Relaxed structures: amorphous SiO2/HfO2 with an oxide layer of 75% P and 25% Tl

Each slab has the added oxide between SiO2 below and HfO2 above. Learned potentials melted, quenched and relaxed it. DFT then relaxed only its middle, for up to 12 steps.

A slab (Hf24O112P6Si24Tl2), relaxed in r2SCAN:
168
Lattice="10.5 0 0 0 10.5 0 0 0 30" pbc="T T F"
O 8.393 4.509 5.133
O 8.244 7.063 5.123
O 7.973 9.884 5.207
O 0.347 5.81 5.344
O 7.394 2.097 5.475
O 5.726 4.216 5.608
O 3.001 4.612 5.637
Si 9.213 5.822 5.659
O 9.852 1.128 5.811
Si 7.237 3.66 5.911
Si 8.248 0.815 5.983
Si 8.273 8.459 5.964
O 0.649 3.451 6.054
Si 1.443 4.853 6.147
O 4.195 2.248 6.244
Si 4.308 3.884 6.331
O 9.821 8.393 6.401
Si 0.405 1.994 6.691
O 1.873 1.411 6.942
O 1.326 9.439 7.211
Si 3.43 1.327 7.332
O 9.158 5.789 7.286
O 7.431 8.527 7.38
O 3.8 10.243 7.436
O 7.784 0.582 7.537
O 7.485 3.846 7.524
O 1.698 5.361 7.678
Si 0.031 8.687 7.804
O 4.382 4.26 7.935
O 3.086 7.684 7.998
O 10.147 2.132 8.087
Si 2.68 9.255 8.059
Si 8.338 4.94 8.382
Si 7.905 9.722 8.418
Si 1.965 6.646 8.617
O 0.535 7.417 8.674
O 9.495 9.501 8.748
O 3.798 1.893 8.804
Si 4.192 3.374 9.277
O 7.372 5.845 9.259
O 9.269 4.118 9.441
Si 9.924 2.644 9.609
O 2.258 9.67 9.622
O 7.15 10.158 9.788
O 2.566 6.278 10.025
O 5.549 3.286 10.117
O 9.025 1.509 10.324
O 3.047 3.856 10.28
O 0.695 2.826 10.62
Si 6.976 6.028 10.809
O 5.476 6.612 10.796
Si 7.829 0.626 10.942
Si 2.39 9.169 11.164
Si 1.865 3.666 11.344
O 7.989 7.208 11.35
O 3.903 8.746 11.38
Si 6.17 3.218 11.596
O 7.075 4.584 11.647
Si 2.183 6.487 11.581
O 1.396 7.918 11.562
O 6.913 1.756 11.701
O 1.371 5.113 11.921
Si 4.902 7.532 12.038
O 8.357 9.971 11.989
Si 7.637 8.52 12.269
O 6.053 8.762 12.254
O 1.934 10.343 12.276
O 3.498 6.651 12.506
O 2.556 2.874 12.616
O 5.042 3.168 12.802
O 5.769 6.581 13.35
P 3.699 3.283 13.636
O 8.028 8.031 13.781
P 1.736 10.22 13.821
O 0.812 9.031 14.126
O 3.505 4.613 14.234
Si 6.99 6.881 14.335
O 1.167 0.992 14.472
O 3.058 10.032 14.593
O 3.691 2.212 14.731
O 7.995 5.54 14.695
Tl 8.337 0.513 14.885
O 10.245 6.587 15.043
Tl 3.692 6.787 15.238
P 9.21 5.697 15.675
O 6.38 7.405 15.713
O 9.902 4.267 15.874
Hf 0.446 8.342 16.025
Hf 2.669 1.038 16.054
O 9.187 8.841 16.556
O 4.577 0.541 16.656
O 9.104 2.06 16.782
O 1.113 2.576 16.924
O 6.796 9.979 16.938
P 10.129 3.101 16.959
O 8.676 6.184 17.015
O 1.554 9.965 16.953
O 1.171 6.996 17.239
Hf 7.495 7.997 17.248
P 5.561 10.484 17.657
O 6.058 6.638 18.176
O 10.157 3.784 18.367
O 2.922 1.331 18.51
O 4.939 9.354 18.492
O 5.941 1.061 18.744
Hf 1.82 9.96 18.999
O 2.069 4.829 19.113
Hf 1.313 6.765 19.145
O 2.872 8.115 19.126
O 7.604 8.537 19.144
Hf 1.44 2.673 19.26
O 4.953 4.725 19.323
P 6.05 5.802 19.417
O 0.311 8.66 19.424
O 7.416 5.277 19.798
O 0.822 0.848 20.041
O 8.414 2.54 20.022
O 10.077 6.278 20.192
Hf 4.307 1.371 20.294
Hf 9.234 4.299 20.282
Hf 4.429 8.604 20.346
Hf 7.413 0.99 20.431
Hf 9.016 8.191 20.38
O 3.041 2.909 20.625
Hf 3.405 4.907 20.607
O 5.425 6.685 20.637
O 3.162 10.15 20.645
O 5.82 2.529 20.835
O 0.492 3.342 20.859
O 8.812 10.127 21.044
O 5.732 10.159 21.039
O 2.369 6.648 21.126
O 7.8 7.399 21.886
O 10.172 8.326 22.158
O 9.454 4.381 22.29
O 4.392 4.763 22.403
O 7.023 1.382 22.512
O 9.73 1.486 22.54
O 6.92 4.829 22.521
O 4.46 8.233 22.527
Hf 0.317 10.293 22.477
O 4.41 1.384 22.563
O 1.638 4.856 22.746
Hf 0.968 6.852 22.728
Hf 5.9 3.11 22.898
Hf 6.006 6.643 22.928
Hf 0.568 3.054 23.005
O 1.71 1.197 23.07
Hf 5.806 10.322 23.241
O 1.731 8.801 23.276
Hf 8.581 8.065 23.6
O 6.605 8.591 23.73
Hf 8.492 4.756 23.924
O 9.884 6.489 23.936
Hf 3.186 4.859 24.048
O 9.32 9.964 24.039
Hf 8.36 1.443 24.077
Hf 3.285 1.579 24.209
Hf 3.426 8.206 24.185
O 4.533 3.18 24.439
O 7.253 3.195 24.407
O 7.455 6.431 24.426
O 4.611 6.471 24.448
O 2.156 6.614 24.489
O 9.729 3.113 24.558
O 2.055 3.189 24.611
O 3.987 10.16 24.634
O 6.743 0.5 24.816

A slab (Hf24O112P6Si24Tl2), relaxed in r2SCAN:
168
Lattice="10.5 0 0 0 10.5 0 0 0 30" pbc="T T F"
O 4.413 2.258 5.197
O 3.94 5.146 5.247
O 2.058 3.404 5.385
O 4.41 7.723 5.501
O 5.436 10.142 5.588
O 2.868 0.084 5.657
Si 3.628 3.621 5.73
O 1.858 6.798 5.656
O 9.622 7.086 5.705
Si 4.308 0.776 5.945
O 0.536 1.276 5.894
O 7.02 7.79 5.862
Si 3.434 6.524 5.982
O 0.703 9.109 6.075
O 10.113 3.799 6.226
Si 5.616 8.594 6.152
Si 0.883 2.815 6.314
O 7.891 5.193 6.335
Si 0.564 7.515 6.332
Si 1.424 10.497 6.394
Si 8.194 6.815 6.456
O 8.135 2.381 7.047
Si 8.693 3.921 6.999
O 3.928 3.719 7.319
O 4.317 1.161 7.537
O 3.536 6.479 7.592
O 1.507 2.741 7.831
O 5.439 8.671 7.768
O 0.491 7.145 7.929
O 1.609 0.13 8.016
O 8.406 7.182 8.037
O 6.822 0.281 8.065
Si 7.302 1.797 8.331
Si 4.563 2.6 8.274
O 6.127 2.892 8.372
O 8.848 4.271 8.56
Si 1.221 1.483 8.818
Si 6.03 9.64 8.919
O 10.132 1.524 9
Si 9.74 7.282 8.975
Si 3.657 6.544 9.175
O 5.233 6.568 9.658
O 9.839 8.735 9.694
O 4.085 2.652 9.788
O 2.774 7.768 9.83
O 7.817 1.704 9.881
O 3.044 5.213 9.881
O 7.076 8.936 9.93
O 4.805 10.14 9.877
Si 8.832 4.684 10.121
O 9.692 6.093 10.115
O 1.856 1.58 10.305
Si 9.35 1.787 10.383
O 7.3 5.009 10.587
O 9.496 3.358 10.874
Si 3.163 2.23 11.026
Si 6.038 5.963 10.959
Si 9.97 9.344 11.202
O 9.825 0.497 11.294
Si 2.361 7.965 11.406
Si 3.273 5.1 11.489
Si 7.104 8.711 11.539
Si 4.546 10.126 11.488
O 0.908 8.689 11.69
O 4.882 5.188 11.816
O 6.583 7.211 11.85
O 3.952 1.092 11.89
O 2.822 3.577 11.889
O 8.644 8.856 12.037
O 3.505 8.98 11.981
O 2.521 6.456 12.093
O 6.003 9.773 12.166
O 8.629 4.465 13.447
Tl 6.862 2.225 13.89
O 0.458 3.581 14.243
O 1.557 0.473 14.416
P 9.552 4.256 14.583
O 9.466 0.415 14.79
O 7.093 10.04 14.833
Tl 5.239 8.256 14.925
Hf 0.282 1.88 15.361
O 9.787 5.625 15.355
O 9.057 3.111 15.553
O 1.088 8.669 15.615
P 1.918 9.991 15.563
P 8.386 10.123 15.584
O 3.372 9.736 15.728
O 5.295 2.295 15.998
O 8.898 8.694 15.971
Hf 10.281 7.256 16.378
O 1.3 0.408 16.749
O 1.529 6.089 16.77
O 8.256 0.485 16.868
O 0.961 2.987 17.086
O 4.034 6.624 17.157
P 5.317 2.853 17.352
O 5.721 4.314 17.527
P 2.629 6.368 17.745
O 9.467 4.298 18.068
O 3.961 2.513 18.154
P 0.078 3.291 18.288
O 6.332 2.089 18.352
O 9.854 7.046 18.369
O 6.58 7.117 18.603
O 2.286 7.611 18.572
O 10.025 9.831 18.59
O 10.05 1.884 18.725
O 2.97 5.191 18.738
Hf 5.131 5.86 18.739
O 6.487 9.963 18.65
O 3.125 10.125 18.664
Hf 1.234 0.392 18.828
Hf 8.316 0.45 18.865
Hf 4.842 0.529 19.047
O 0.854 3.966 19.482
Hf 9.689 5.49 19.793
Hf 3.081 3.349 19.985
O 1.914 1.728 20.13
O 4.925 4.338 20.143
Hf 6.584 8.412 20.073
Hf 10.024 8.392 20.068
Hf 6.656 3.198 20.208
O 8.027 4.493 20.247
Hf 3.09 8.591 20.16
O 8.292 9.492 20.323
O 4.603 7.068 20.405
O 1.27 9.501 20.379
O 7.894 1.624 20.476
O 4.825 9.596 20.475
O 4.69 1.836 20.554
O 0.768 6.723 20.587
O 8.419 6.999 20.578
O 2.936 2.931 22.187
O 6.437 2.928 22.185
O 9.938 2.928 22.185
O 2.936 8.181 22.195
O 6.436 8.179 22.19
O 9.941 8.178 22.193
O 2.939 0.403 22.384
O 6.439 0.403 22.382
O 9.943 0.402 22.385
O 2.939 5.655 22.387
O 6.437 5.654 22.386
O 9.94 5.653 22.385
Hf 1.19 1.518 22.672
Hf 4.689 1.518 22.67
Hf 8.191 1.516 22.669
Hf 1.189 6.769 22.679
Hf 4.688 6.769 22.678
Hf 8.19 6.767 22.676
Hf 2.938 4.181 23.773
Hf 6.438 4.179 23.771
Hf 9.939 4.179 23.771
Hf 2.939 9.434 23.777
Hf 6.439 9.432 23.774
Hf 9.941 9.431 23.776
O 1.186 2.886 24.144
O 4.691 2.887 24.141
O 8.189 2.887 24.139
O 4.694 8.138 24.15
O 8.186 8.139 24.144
O 1.191 0.078 24.201
O 4.688 0.08 24.197
O 8.191 0.08 24.197
O 1.189 5.326 24.201
O 4.687 5.327 24.201
O 8.189 5.327 24.199
O 1.187 8.136 24.153

A slab (Hf24O112P6Si24Tl2), relaxed in r2SCAN:
168
Lattice="10.5 0 0 0 10.5 0 0 0 30" pbc="T T F"
O 0.461 9.756 5.137
O 0.655 1.933 5.242
O 9.621 7.134 5.332
O 3.019 0.403 5.57
O 9.746 4.379 5.636
Si 1.363 0.512 5.746
Si 9.87 8.713 5.83
O 8.379 9.39 5.82
Si 10.28 2.947 6.227
O 5.738 10.232 6.249
Si 9.252 5.818 6.28
Si 4.124 10.233 6.627
O 7.651 5.815 6.685
O 3.642 8.702 6.688
O 8.962 2.128 6.765
O 4.944 6.432 6.763
Si 7.14 9.61 6.877
O 2.16 6.698 7.226
O 0.056 8.493 7.283
O 1.25 0.537 7.363
Si 3.674 7.267 7.398
O 0.745 3.134 7.543
Si 6.43 6.566 7.478
O 6.796 8.162 7.541
O 10.139 5.967 7.636
Si 0.728 7.141 7.879
O 7.773 0.113 7.991
O 4.055 0.388 8.12
Si 8.644 1.46 8.217
Si 0.999 1.764 8.399
O 10.056 1.344 9.026
O 6.143 5.999 8.999
O 3.961 7.389 8.993
O 7.763 2.46 9.154
Tl 4.963 3.467 9.222
O 2.281 1.887 9.361
Si 3.337 0.626 9.548
O 0.849 7.253 9.489
Si 5.089 6.81 9.996
O 2.497 9.869 10.057
O 4.443 1.047 10.652
O 5.762 8.054 10.736
Si 7.894 2.429 10.786
O 4.514 5.721 11.042
Si 0.469 7.376 11.061
O 8.385 0.932 11.25
O 6.391 2.862 11.257
O 9.528 8.142 11.268
O 0.474 0.186 11.442
O 8.882 3.477 11.493
Si 1.849 9.857 11.585
O 1.589 8.288 11.82
O 0.357 5.976 11.862
Si 9.658 0.614 12.249
Si 4.415 0.648 12.289
Si 5.845 8.385 12.344
O 2.908 0.14 12.509
O 5.403 9.909 12.549
Si 4.541 5.738 12.725
O 7.35 8.204 12.784
Si 8.921 8.355 12.777
Si 6.053 3.058 12.892
O 4.899 1.946 13.109
O 5.592 4.574 13.113
O 4.988 7.247 13.094
O 9.951 1.891 13.164
Si 9.004 3.208 13.158
O 3.115 5.428 13.294
O 9.261 9.889 13.274
Si 10.386 5.9 13.446
O 7.477 2.792 13.591
O 9.453 4.618 13.717
O 9.545 7.256 13.747
O 1.695 3.522 14.028
P 2.227 4.802 14.511
O 1.096 5.947 14.482
O 1.272 9.88 14.512
O 3.502 0.3 15.48
Hf 9.978 0.11 15.604
O 9.274 1.933 15.693
O 2.937 5.038 15.797
P 2.113 10.082 15.804
O 5.698 1.331 16.222
O 8.097 10.341 16.285
O 7.052 3.883 16.38
O 1.226 0.562 16.6
P 4.232 1.269 16.624
O 3.526 2.582 16.608
O 2.321 8.794 16.563
Tl 9.284 5.544 16.784
Hf 7.675 1.811 16.943
O 10.017 8.94 16.921
O 1.052 3.564 17.455
O 4.92 4.662 17.532
O 6.276 9.222 17.624
P 6.361 4.28 17.689
O 3.997 0.446 17.893
Hf 2.938 4.355 17.857
O 9.151 3.206 18.071
Hf 8.333 9.398 18.135
O 2.25 6.489 18.229
Hf 1.067 8.148 18.217
O 7.08 5.433 18.41
O 6.514 2.936 18.512
P 0.095 3.045 18.54
O 4.772 7.422 18.572
O 7.982 0.76 18.66
O 10.194 6.696 18.826
O 0.309 1.572 18.911
P 5.735 8.55 18.877
O 3.252 2.534 19.302
O 7.104 8.001 19.466
O 2.41 8.954 19.533
O 10.039 9.371 19.453
O 0.436 3.893 19.786
O 3.377 5.014 19.769
Hf 3.576 0.463 19.866
O 5.08 9.503 19.9
Hf 3.346 7.064 20.075
Hf 6.954 5.97 20.441
Hf 10.453 0.438 20.529
Hf 7.3 2.686 20.496
O 8.366 4.289 20.54
Hf 10.315 5.681 20.501
O 5.835 4.159 20.709
Hf 4.005 3.482 20.845
O 1.856 0.854 21.025
O 5.035 1.576 20.96
O 8.773 1.377 21.099
O 1.582 6.502 21.053
O 5.142 6.663 21.07
O 8.696 6.674 21.131
O 3.463 2.764 22.712
O 6.965 2.764 22.713
O 10.466 2.762 22.715
O 3.466 8.014 22.71
O 6.969 8.015 22.709
O 10.469 8.015 22.709
O 3.465 0.236 22.905
O 6.968 0.239 22.907
O 10.465 0.235 22.909
O 3.466 5.487 22.908
O 6.964 5.487 22.907
O 10.463 5.487 22.909
Hf 1.715 1.351 23.197
Hf 5.216 1.351 23.194
Hf 8.717 1.352 23.198
Hf 1.715 6.601 23.193
Hf 5.215 6.602 23.194
Hf 8.713 6.601 23.195
Hf 3.465 4.014 24.297
Hf 6.963 4.014 24.297
Hf 10.464 4.014 24.299
Hf 3.465 9.265 24.295
Hf 6.966 9.265 24.295
Hf 10.465 9.262 24.296
O 1.715 2.719 24.669
O 5.215 2.718 24.667
O 8.716 2.72 24.67
O 1.715 5.16 24.72
O 5.215 5.16 24.722
O 8.711 5.16 24.723
O 1.715 7.969 24.664
O 5.218 7.97 24.665
O 8.716 7.97 24.666
O 1.716 10.41 24.722
O 5.215 10.411 24.719
O 8.715 10.411 24.724

A slab (Hf24O112P6Si24Tl2), relaxed in r2SCAN:
168
Lattice="10.5 0 0 0 10.5 0 0 0 30" pbc="T T F"
O 3.448 8.718 5.122
O 0.634 7.739 5.276
O 6.03 9.548 5.251
O 8.596 8.468 5.61
O 4.009 0.845 5.718
Si 2.166 7.961 5.847
Si 4.506 9.771 5.833
O 7.993 0.663 5.883
O 9.42 3.087 6.001
Si 7.485 9.611 6.024
O 9.349 5.873 6.093
O 2.666 6.396 6.074
O 3.148 3.468 6.185
Si 9.773 7.464 6.166
O 10.472 0.589 6.267
Si 9.185 1.55 6.561
Si 3.411 1.947 6.78
Si 9.834 4.478 6.807
Si 2.521 4.906 6.782
O 0.948 4.583 6.955
O 1.863 9.152 6.962
Si 1.078 0.036 7.323
O 2.069 1.305 7.439
O 4.611 9.432 7.431
O 7.209 9.273 7.587
O 10.144 7.732 7.743
O 4.399 2.02 8.078
O 3.348 5.159 8.139
O 8.902 1.745 8.161
O 9.188 4.302 8.295
Si 5.838 8.989 8.385
O 0.243 10.16 8.663
O 5.655 7.423 8.774
Si 10.465 8.597 9.081
Si 9.145 2.954 9.221
Si 4.052 2.088 9.651
Si 3.223 5.027 9.743
O 5.928 9.794 9.779
O 0.097 3.043 9.98
O 9.126 8.401 9.96
O 3.68 3.562 10.148
O 1.223 8.157 10.053
O 2.811 1.169 10.169
O 1.704 5.21 10.247
O 6.982 5.817 10.349
Si 5.662 6.754 10.25
O 8.023 2.871 10.403
O 5.367 1.718 10.495
O 4.247 6.032 10.463
O 9.657 5.389 10.677
Si 0.44 4.409 10.83
Si 6.256 9.392 11.319
Si 8.237 5.719 11.367
O 5.78 7.854 11.443
Si 1.419 8.559 11.643
Si 8.982 8.55 11.577
O 7.799 9.619 11.74
Si 2.507 0.905 11.753
O 2.442 9.798 11.863
Si 7.872 2.946 12.04
Si 5.283 1.427 12.083
O 10.416 9.012 12.131
O 8.494 7.104 12.161
O 1.13 1.456 12.342
O 0.608 3.995 12.389
O 7.873 4.537 12.425
O 5.484 10.344 12.355
O 3.743 1.63 12.58
O 1.992 7.418 12.621
O 6.51 2.309 12.664
O 9.146 2.252 12.735
Si 0.211 2.558 13.074
O 8.329 8.588 14.517
Hf 2.106 7.402 14.598
O 0.404 2.573 14.672
Tl 8.993 5.98 14.836
O 0.278 8.219 14.794
O 9.89 0.06 14.899
O 1.365 5.711 15.089
O 4.067 6.575 15.11
P 9.571 9.087 15.225
O 2.694 9.01 15.862
Tl 6.294 9.211 15.983
Hf 10.391 1.5 16.26
P 4.327 6.012 16.496
O 5.749 5.262 16.586
O 9.39 8.975 16.747
O 8.428 1.215 16.934
O 3.253 5.031 16.933
O 1.33 0.328 16.999
Hf 1.15 5.002 16.963
O 7.607 6.877 17.219
P 2.507 9.798 17.168
O 0.043 3.296 17.314
O 0.083 6.578 17.356
O 3.745 0.166 17.501
O 4.487 7.169 17.481
O 7.847 4.325 17.607
P 6.986 5.535 17.612
O 2.303 8.828 18.334
P 7.978 0.991 18.375
Hf 9.357 7.763 18.431
O 7.901 9.995 18.718
O 6.575 1.541 18.801
O 1.154 4.865 18.993
O 6.336 5.801 19.033
O 8.918 1.881 19.267
O 4.021 2.579 19.415
Hf 9.748 3.949 19.37
O 9.098 5.828 19.445
O 10.439 9.079 19.398
O 5.291 9.155 19.424
Hf 4.247 0.516 19.497
Hf 4.621 7.228 19.518
O 3.925 5.146 19.613
P 4.084 3.793 20.335
O 8.117 7.815 20.273
O 2.901 7.308 20.442
Hf 1.546 8.844 20.417
O 2.699 0.01 20.466
O 8.057 3.917 20.705
Hf 6.987 9.387 20.691
Hf 7.195 2.08 20.827
Hf 1.743 5.504 20.779
Hf 7.509 5.912 20.772
O 5.557 0.601 21.115
O 5.465 3.726 21.075
O 0.194 4.074 21.136
O 8.124 0.405 21.236
O 0.515 7.186 21.204
O 5.787 7.226 21.164
O 2.954 3.853 21.348
O 1.5 2.138 22.823
O 6.75 2.127 22.824
O 1.502 5.626 22.818
O 6.752 5.63 22.821
O 1.502 9.129 22.822
O 6.753 9.123 22.823
O 4.225 2.127 23.017
O 9.473 2.132 23.014
O 4.227 5.627 23.014
O 9.476 5.63 23.011
O 4.226 9.126 23.014
O 9.478 9.132 23.016
Hf 0.09 0.383 23.306
Hf 5.341 0.376 23.307
Hf 0.093 3.881 23.304
Hf 5.342 3.878 23.306
Hf 0.093 7.378 23.302
Hf 5.345 7.376 23.307
Hf 2.756 2.128 24.405
Hf 8.007 2.129 24.407
Hf 2.757 5.626 24.402
Hf 8.01 5.627 24.404
Hf 2.758 9.126 24.404
Hf 8.008 9.127 24.405
O 1.464 0.384 24.776
O 3.904 0.375 24.829
O 6.713 0.378 24.777
O 9.154 0.38 24.832
O 1.465 3.884 24.779
O 3.907 3.877 24.83
O 6.716 3.881 24.777
O 9.157 3.879 24.83
O 1.466 7.378 24.773
O 3.906 7.376 24.83
O 6.717 7.379 24.78
O 9.158 7.377 24.826

A slab (Hf24O112P6Si24Tl2), relaxed in r2SCAN:
168
Lattice="10.5 0 0 0 10.5 0 0 0 30" pbc="T T F"
O 0.962 0.732 5.337
O 6.463 9.793 5.284
O 8.982 10.395 5.345
O 8.366 7.775 5.522
O 3.79 0.089 5.566
O 9.45 2.54 5.586
O 7.145 3.904 5.665
Si 9.97 1.032 5.945
O 9.337 5.275 5.895
Si 7.912 9.303 5.863
O 4.889 5.607 5.968
O 4.597 8.189 6.012
Si 5.062 9.721 6.122
Si 2.286 0.317 6.201
O 4.737 3.018 6.208
Si 8.681 3.822 6.233
Si 5.747 4.28 6.399
Si 9.066 6.73 6.577
Si 4.341 6.861 6.873
O 0.046 7.358 6.907
O 1.889 9.407 6.913
O 2.49 1.681 7.075
O 2.732 6.909 7.218
Si 3.699 2.698 7.398
Si 1.471 7.931 7.47
O 7.829 9.237 7.497
O 9.979 0.842 7.561
O 5.452 10.163 7.661
O 8.011 6.479 7.836
O 8.748 3.639 7.852
O 3.157 4.156 7.938
O 6.177 4.528 7.95
O 5.326 6.929 8.182
O 4.516 2.015 8.616
O 0.675 4.201 8.577
Si 6.609 5.971 8.557
Si 6.807 9.943 8.551
O 7.664 0.78 8.963
Si 9.306 0.762 9.031
Si 9.743 3.637 9.113
O 1.22 8.164 9.059
Si 2.145 4.22 9.193
O 9.779 2.14 9.755
O 9.8 9.901 9.773
O 6.722 9.104 9.93
O 2.425 2.854 10.018
Si 3.881 2.138 10.136
O 6.834 5.977 10.107
O 9.236 4.662 10.232
O 2.32 5.474 10.196
Si 0.17 8.593 10.214
O 9.743 7.288 10.56
O 3.575 0.706 10.813
O 4.8 3.001 11.157
Si 9.559 5.837 11.284
Si 6.648 9.145 11.546
O 0.959 8.973 11.562
Si 6.722 6.19 11.688
Si 2.04 5.521 11.809
O 6.231 7.685 12.029
O 5.65 10.298 11.979
O 0.423 5.377 12.069
Si 4.1 0.084 12.205
O 5.524 5.293 12.195
O 8.238 5.927 12.246
Si 4.594 4.005 12.434
O 2.447 6.932 12.42
O 3 4.417 12.501
O 7.975 9.494 12.483
O 3.348 9.252 12.592
Si 1.962 8.443 12.717
O 4.014 1.097 13.491
O 1.559 0.938 13.787
O 5.091 3.472 13.839
P 7.896 9.922 14.001
O 1.315 8.566 14.174
O 7.032 0.558 14.34
O 9.347 10.073 14.412
P 2.849 1.234 14.521
O 7.383 8.559 14.761
O 2.928 2.584 15.183
Hf 0.628 10.201 15.274
Tl 8.618 2.597 15.45
O 2.96 0.048 15.573
Hf 4.645 3.71 15.74
O 8.771 5.627 15.736
Tl 0.822 6.441 15.751
O 6.482 4.601 16.059
O 0.459 1.445 16.208
P 6.905 8.493 16.28
O 5.494 9.021 16.371
O 3.704 5.231 16.603
P 7.559 5.529 16.584
O 6.798 6.973 16.638
O 4.962 2.182 16.902
O 0.429 9.217 16.956
O 7.912 9.185 17.151
Hf 3.813 9.734 17.363
O 10.391 3.864 17.799
Hf 0.923 2.221 17.973
O 7.858 5.144 18.057
O 9.644 7.168 18.058
O 2.556 0.641 18.222
O 3.189 8.076 18.205
O 9.595 0.884 18.41
O 7.722 2.575 18.401
O 2.688 3.331 18.432
Hf 9.646 9.051 18.425
Hf 3.366 5.175 18.55
O 5.019 0.122 18.677
Hf 4.418 2.248 18.791
Hf 9.934 5.43 18.864
O 5.159 4.194 18.996
O 1.407 5.97 19.006
P 8.409 1.46 19.217
O 7.604 0.184 19.506
O 0.744 9.074 19.813
O 0.849 1.82 19.935
Hf 7.069 3.995 19.878
Hf 2.313 7.59 20.011
O 6.573 6.287 20.06
Hf 1.948 0.301 20.184
O 6.008 2.207 20.284
O 8.448 8.211 20.301
O 3.531 6.014 20.428
Hf 5.761 0.217 20.505
O 8.707 2.199 20.536
O 8.844 5.129 20.511
O 3.63 1.492 20.581
P 7.084 7.57 20.614
O 6.057 8.682 20.645
O 3.39 9.178 20.667
O 2.132 0.259 22.232
O 7.385 0.265 22.218
O 2.133 3.749 22.239
O 7.385 3.761 22.218
O 2.135 7.247 22.231
O 7.387 7.259 22.215
O 4.655 0.261 22.415
O 9.91 0.261 22.427
O 4.657 3.759 22.421
O 9.91 3.759 22.43
O 4.659 7.257 22.412
O 9.913 7.262 22.422
Hf 3.538 2.009 22.717
Hf 8.794 2.011 22.71
Hf 3.54 5.507 22.716
Hf 8.796 5.511 22.706
Hf 3.542 9.007 22.709
Hf 8.797 9.011 22.707
Hf 0.878 0.257 23.818
Hf 6.126 0.262 23.8
Hf 0.876 3.756 23.823
Hf 6.129 3.762 23.803
Hf 0.877 7.256 23.816
Hf 6.128 7.261 23.798
O 2.169 2.002 24.196
O 4.977 2.011 24.237
O 7.416 2.015 24.175
O 10.225 2.008 24.247
O 2.168 5.506 24.191
O 4.978 5.514 24.237
O 7.417 5.515 24.17
O 10.225 5.511 24.243
O 2.169 9.002 24.18
O 4.978 9.011 24.23
O 7.416 9.012 24.168
O 10.226 9.009 24.244
